Relaxed structures: P4/mmm FePt(101) on R-3c IrF3(11-20)

3 cells of FePt(101) on 1 of IrF3(11-20), with [11-1] along [1-10-1]; the film is strained by +3.5% and −1.5% in the plane and −1.1% along its normal. The learned potential PET-MAD placed the film on the substrate, for up to three pairs of terminations. DFT then relaxed up to 6 Å on each side of the interface, with the rest of the substrate held and the rest of the film rigid, and the same atoms of each slab alone.

The slab of R-3c IrF3(11-20) alone (48 F and 16 Ir atoms), relaxed in r2SCAN+rVV10:
64
Lattice="5.3411 0 0 0.8674 7.1881 0 0 0 33.6" pbc="T T F"
F 1.404 0.852 7.034
F 4.392 2.803 7.033
F 3.307 5.41 7.288
Ir 2.674 0.029 8.184
Ir 3.104 3.597 8.182
F 2.905 1.81 9.071
F 1.378 4.28 9.065
F 5.251 6.499 9.066
F 0.225 1.796 9.796
F 2.649 6.592 9.846
F 3.994 4.2 9.857
Ir 5.754 3.596 10.674
Ir 0.887 7.186 10.67
F 3.631 0.612 11.487
F 2.145 2.988 11.485
F 0.65 5.391 11.542
F 0.96 0.65 12.326
F 4.819 2.947 12.334
F 3.321 5.391 12.275
Ir 2.671 0 13.145
Ir 3.104 3.594 13.145
F 1.373 4.23 13.935
F 5.269 6.552 13.935
F 2.887 1.797 14.01
F 0.217 1.797 14.724
F 4.044 4.23 14.8
F 2.599 6.552 14.8
Ir 0 0 15.589
Ir 0.434 3.594 15.589
F 3.61 0.636 16.379
F 2.165 2.958 16.379
F 0.651 5.391 16.454
F 0.939 0.636 17.244
F 4.835 2.958 17.244
F 3.321 5.391 17.168
Ir 2.671 0 18.033
Ir 3.104 3.594 18.033
F 1.373 4.23 18.823
F 5.269 6.552 18.823
F 2.887 1.797 18.899
F 0.217 1.797 19.612
F 4.044 4.23 19.688
F 2.599 6.552 19.688
Ir 0 0 20.477
Ir 0.434 3.594 20.477
F 3.644 0.665 21.299
F 2.137 2.928 21.285
F 0.651 5.391 21.344
F 0.966 0.62 22.127
F 4.802 2.98 22.127
F 3.318 5.386 22.053
Ir 3.075 3.596 22.935
Ir 3.553 7.178 22.932
F 1.276 4.17 23.684
F 5.35 6.591 23.679
F 2.878 1.793 23.811
F 2.467 6.457 24.447
F 5.545 1.812 24.522
F 4.1 4.312 24.489
Ir 5.285 0.029 25.398
Ir 0.466 3.596 25.4
F 5.978 5.406 26.279
F 1.728 2.862 26.598
F 4.304 0.838 26.771

The strained slab of P4/mmm FePt(101) alone (18 Fe and 18 Pt atoms), relaxed in r2SCAN+rVV10:
36
Lattice="5.3411 0 0 0.8674 7.1881 0 0 0 24" pbc="T T F"
Fe 4.335 1.019 6.419
Fe 2.85 3.408 6.421
Fe 1.352 5.811 6.423
Pt 1.674 1.016 6.689
Pt 5.529 3.414 6.688
Pt 4.032 5.808 6.687
Pt 3.642 2.246 8.593
Pt 2.15 4.642 8.594
Pt 6 7.038 8.594
Fe 0.952 2.229 8.859
Fe 4.801 4.625 8.858
Fe 3.311 7.021 8.858
Fe 5.024 1.437 10.839
Fe 3.533 3.833 10.839
Fe 2.042 6.229 10.839
Pt 2.376 1.45 10.924
Pt 0.885 3.847 10.924
Pt 4.734 6.243 10.924
Pt 0.967 0.563 13.087
Fe 3.637 0.563 13.087
Fe 2.146 2.959 13.087
Pt 4.816 2.959 13.087
Fe 0.655 5.355 13.087
Pt 3.325 5.355 13.087
Fe 0.795 2.118 15.26
Pt 3.465 2.118 15.26
Pt 1.974 4.514 15.26
Fe 4.645 4.514 15.26
Fe 3.154 6.91 15.26
Pt 5.824 6.91 15.26
Pt 2.115 1.278 17.433
Fe 4.785 1.278 17.433
Pt 0.623 3.674 17.433
Fe 3.294 3.674 17.433
Fe 1.803 6.069 17.433
Pt 4.473 6.069 17.433

The interface (48 F, 18 Fe, 16 Ir and 18 Pt atoms), relaxed in r2SCAN+rVV10:
100
Lattice="5.3411 0 0 0.8674 7.1881 0 0 0 46.08" pbc="T T F"
F 3.543 1.276 6.807
F 3.406 5.343 7.211
F 1.025 0.662 7.313
Ir 2.643 0.054 8.085
Ir 3.086 3.469 8.076
F 1.345 4.144 8.784
F 5.241 6.516 8.89
F 2.75 1.759 9.063
F 5.456 1.778 9.642
F 2.526 6.409 9.639
F 4.009 4.189 9.699
Ir 5.759 3.567 10.499
Ir 0.863 7.151 10.503
F 3.626 0.624 11.334
F 2.147 2.966 11.331
F 0.692 5.354 11.367
F 3.34 5.388 12.118
F 0.952 0.62 12.158
F 4.838 2.979 12.18
Ir 2.671 0 12.986
Ir 3.104 3.594 12.986
F 1.373 4.23 13.775
F 5.269 6.552 13.775
F 2.887 1.797 13.851
F 0.217 1.797 14.564
F 4.044 4.23 14.64
F 2.599 6.552 14.64
Ir 0 0 15.43
Ir 0.434 3.594 15.43
F 3.61 0.636 16.219
F 2.165 2.958 16.219
F 0.651 5.391 16.295
F 3.321 5.391 17.009
F 0.939 0.636 17.084
F 4.835 2.958 17.084
Ir 2.671 0 17.874
Ir 3.104 3.594 17.874
F 2.887 1.797 18.739
F 1.373 4.23 18.663
F 5.269 6.552 18.663
F 0.217 1.797 19.453
F 4.044 4.23 19.528
F 2.599 6.552 19.528
Ir 0 0 20.318
Ir 0.434 3.594 20.318
F 3.588 0.611 21.111
F 2.16 2.949 21.093
F 0.658 5.391 21.178
F 3.349 5.457 21.914
F 0.943 0.631 21.968
F 4.849 2.943 21.958
Ir 3.13 3.634 22.711
Ir 2.689 0.056 22.819
F 1.456 4.368 23.485
F 5.229 6.789 23.537
F 2.908 1.864 23.627
F 4.091 4.327 24.292
F 0.275 1.904 24.451
F 2.726 6.754 24.554
Ir 0.469 3.688 25.069
F 5.954 5.604 25.65
F 2.061 3.191 26.067
F 4.651 2.985 26.507
Ir 2.136 6.618 26.637
Pt 3.246 0.667 28.259
Fe 0.545 0.884 28.349
Fe 3.268 5.392 28.312
Pt 1.926 3.121 28.432
Fe 4.593 3.138 28.37
Pt 5.865 5.586 28.503
Pt 2.633 6.919 30.439
Fe 3.139 2.09 30.476
Fe 1.641 4.518 30.515
Fe 5.272 7.104 30.497
Pt 0.446 2.21 30.623
Pt 4.31 4.593 30.613
Pt 1.201 6.011 32.632
Fe 1.643 1.14 32.732
Pt 4.304 1.268 32.732
Pt 2.742 3.618 32.679
Fe 3.842 6.104 32.746
Fe 5.392 3.635 32.827
Fe 0.22 0.395 34.904
Pt 2.891 0.395 34.904
Pt 1.399 2.791 34.904
Fe 4.07 2.791 34.904
Fe 2.579 5.187 34.904
Pt 5.249 5.187 34.904
Fe 2.719 1.95 37.078
Pt 5.389 1.95 37.078
Fe 1.228 4.346 37.078
Pt 3.898 4.346 37.078
Pt 2.407 6.742 37.078
Fe 5.078 6.742 37.078
Fe 1.368 1.109 39.251
Pt 4.039 1.109 39.251
Pt 2.547 3.505 39.251
Fe 5.218 3.505 39.251
Pt 1.056 5.901 39.251
Fe 3.727 5.901 39.251

The slab of R-3c IrF3(11-20) alone (48 F and 16 Ir atoms), relaxed in r2SCAN+rVV10:
64
Lattice="5.3411 0 0 0.8674 7.1881 0 0 0 33.6" pbc="T T F"
F 3.543 1.276 7.076
F 3.406 5.343 7.48
F 1.025 0.662 7.582
Ir 3.086 3.469 8.345
Ir 2.643 0.054 8.353
F 1.345 4.144 9.053
F 5.241 6.516 9.159
F 2.75 1.759 9.331
F 5.456 1.778 9.911
F 2.526 6.409 9.907
F 4.009 4.189 9.968
Ir 5.759 3.567 10.767
Ir 0.863 7.151 10.772
F 3.626 0.624 11.603
F 2.147 2.966 11.6
F 0.692 5.354 11.636
F 0.952 0.62 12.427
F 4.838 2.979 12.449
F 3.34 5.388 12.387
Ir 2.671 0 13.254
Ir 3.104 3.594 13.254
F 1.373 4.23 14.044
F 5.269 6.552 14.044
F 2.887 1.797 14.119
F 0.217 1.797 14.833
F 4.044 4.23 14.909
F 2.599 6.552 14.909
Ir 0 0 15.698
Ir 0.434 3.594 15.698
F 3.61 0.636 16.488
F 2.165 2.958 16.488
F 0.651 5.391 16.564
F 3.321 5.391 17.277
F 0.939 0.636 17.353
F 4.835 2.958 17.353
Ir 2.671 0 18.142
Ir 3.104 3.594 18.142
F 1.373 4.23 18.932
F 5.269 6.552 18.932
F 2.887 1.797 19.008
F 0.217 1.797 19.721
F 4.044 4.23 19.797
F 2.599 6.552 19.797
Ir 0 0 20.587
Ir 0.434 3.594 20.587
F 2.13 2.955 21.442
F 3.652 0.636 21.474
F 0.656 5.391 21.465
F 1.022 0.598 22.197
F 4.769 3.002 22.208
F 3.338 5.415 22.227
Ir 3.07 3.635 23.09
Ir 3.566 7.187 23.13
F 2.855 1.825 23.962
F 5.505 1.77 24.133
F 1.441 4.306 24.068
F 5.159 6.563 24.221
F 4.086 4.352 24.645
F 2.503 6.513 24.691
Ir 5.618 3.317 25.398
Ir 0.161 0.411 25.482
F 1.45 1.818 26.254
F 4.358 1.931 26.296
F 5.86 4.94 26.501

The interface (48 F, 18 Fe, 16 Ir and 18 Pt atoms), relaxed in r2SCAN+rVV10:
100
Lattice="5.3411 0 0 0.8674 7.1881 0 0 0 46.08" pbc="T T F"
F 3.394 5.71 7.087
F 4.078 1.645 7.241
F 1.67 1.78 7.261
Ir 2.813 0.251 8.134
Ir 2.953 3.209 8.108
F 1.456 4.268 8.925
F 5.202 6.452 8.958
F 2.928 1.782 9.398
F 4.148 4.213 9.425
F 2.508 6.519 9.515
F 0.239 1.783 9.66
Ir 5.756 3.601 10.509
Ir 0.881 7.163 10.525
F 3.665 0.598 11.415
F 2.105 2.998 11.412
F 5.988 5.38 11.397
F 0.981 0.639 12.161
F 4.801 2.966 12.166
F 3.311 5.391 12.17
Ir 2.671 0 13.04
Ir 3.104 3.594 13.04
F 1.373 4.23 13.83
F 5.269 6.552 13.83
F 2.887 1.797 13.905
F 0.217 1.797 14.619
F 4.044 4.23 14.695
F 2.599 6.552 14.695
Ir 0 0 15.484
Ir 0.434 3.594 15.484
F 3.61 0.636 16.274
F 2.165 2.958 16.274
F 0.651 5.391 16.349
F 0.939 0.636 17.139
F 4.835 2.958 17.139
F 3.321 5.391 17.063
Ir 2.671 0 17.928
Ir 3.104 3.594 17.928
F 1.373 4.23 18.718
F 5.269 6.552 18.718
F 2.887 1.797 18.793
F 0.217 1.797 19.507
F 4.044 4.23 19.583
F 2.599 6.552 19.583
Ir 0 0 20.372
Ir 0.434 3.594 20.372
F 3.602 0.641 21.149
F 2.123 2.947 21.221
F 5.99 5.389 21.246
F 0.966 0.648 22.006
F 4.81 2.945 21.987
F 3.289 5.476 21.986
Ir 3.142 3.651 22.825
Ir 2.704 0.081 22.857
F 5.283 6.894 23.552
F 3.028 1.864 23.719
F 1.615 4.361 23.904
F 4.247 4.373 24.221
F 2.733 6.754 24.52
F 0.683 1.788 24.905
Ir 0.494 3.662 25.416
F 5.648 5.647 25.66
Ir 0.491 0.149 26.332
F 4.235 2.755 26.329
F 3.225 4.99 26.541
Pt 2.311 1.321 27.953
Fe 4.929 1.594 28.035
Fe 3.686 3.751 28.036
Fe 2.452 6.018 27.964
Pt 1.024 3.756 28.08
Pt 5.088 6.304 28.194
Pt 1.053 0.443 30.197
Fe 3.694 0.575 30.2
Fe 2.351 2.81 30.152
Fe 0.816 5.253 30.215
Pt 3.498 5.261 30.241
Pt 5.007 2.912 30.314
Fe 0.89 1.924 32.409
Pt 3.544 1.986 32.418
Pt 1.988 4.342 32.361
Fe 3.197 6.774 32.399
Pt 5.87 6.764 32.38
Fe 4.636 4.394 32.482
Pt 2.131 1.108 34.59
Fe 4.801 1.108 34.59
Pt 0.64 3.504 34.59
Fe 3.31 3.504 34.59
Fe 1.819 5.9 34.59
Pt 4.49 5.9 34.59
Pt 0.78 0.267 36.763
Fe 3.451 0.267 36.763
Fe 1.959 2.663 36.763
Pt 4.63 2.663 36.763
Pt 3.139 5.059 36.763
Fe 5.809 5.059 36.763
Fe 0.608 1.823 38.936
Pt 3.279 1.823 38.936
Pt 1.788 4.218 38.936
Fe 4.458 4.218 38.936
Fe 2.967 6.614 38.936
Pt 5.638 6.614 38.936

The slab of R-3c IrF3(11-20) alone (48 F and 16 Ir atoms), relaxed in r2SCAN+rVV10:
64
Lattice="5.3411 0 0 0.8674 7.1881 0 0 0 33.6" pbc="T T F"
F 3.394 5.71 6.724
F 4.078 1.645 6.878
F 1.67 1.78 6.898
Ir 2.953 3.209 7.745
Ir 2.813 0.251 7.771
F 1.456 4.268 8.561
F 5.202 6.452 8.595
F 2.928 1.782 9.035
F 4.148 4.213 9.062
F 2.508 6.519 9.152
F 0.239 1.783 9.297
Ir 5.756 3.601 10.146
Ir 0.881 7.163 10.161
F 2.105 2.998 11.049
F 5.988 5.38 11.034
F 3.665 0.598 11.052
F 0.981 0.639 11.797
F 4.801 2.966 11.803
F 3.311 5.391 11.807
Ir 2.671 0 12.677
Ir 3.104 3.594 12.677
F 2.887 1.797 13.542
F 1.373 4.23 13.466
F 5.269 6.552 13.466
F 0.217 1.797 14.256
F 4.044 4.23 14.332
F 2.599 6.552 14.332
Ir 0 0 15.121
Ir 0.434 3.594 15.121
F 3.61 0.636 15.911
F 2.165 2.958 15.911
F 0.651 5.391 15.986
F 3.321 5.391 16.7
F 0.939 0.636 16.776
F 4.835 2.958 16.776
Ir 2.671 0 17.565
Ir 3.104 3.594 17.565
F 2.887 1.797 18.43
F 1.373 4.23 18.355
F 5.269 6.552 18.355
F 0.217 1.797 19.144
F 4.044 4.23 19.22
F 2.599 6.552 19.22
Ir 0 0 20.009
Ir 0.434 3.594 20.009
F 3.601 0.627 20.772
F 2.197 3.049 20.779
F 0.674 5.39 20.882
F 1.007 0.57 21.645
F 4.797 2.952 21.664
F 3.428 5.377 21.673
Ir 2.752 0.032 22.482
Ir 3.064 3.57 22.505
F 2.772 1.804 23.322
F 1.264 4.086 23.287
F 5.445 7.186 23.376
F 2.819 6.755 24.241
F 3.855 3.747 24.338
Ir 1.039 6.327 24.921
F 0.867 2.303 25.008
Ir 5.601 4.069 25.225
F 4.673 5.806 25.765
F 1.82 4.898 26.216
F 4.75 3.571 26.801
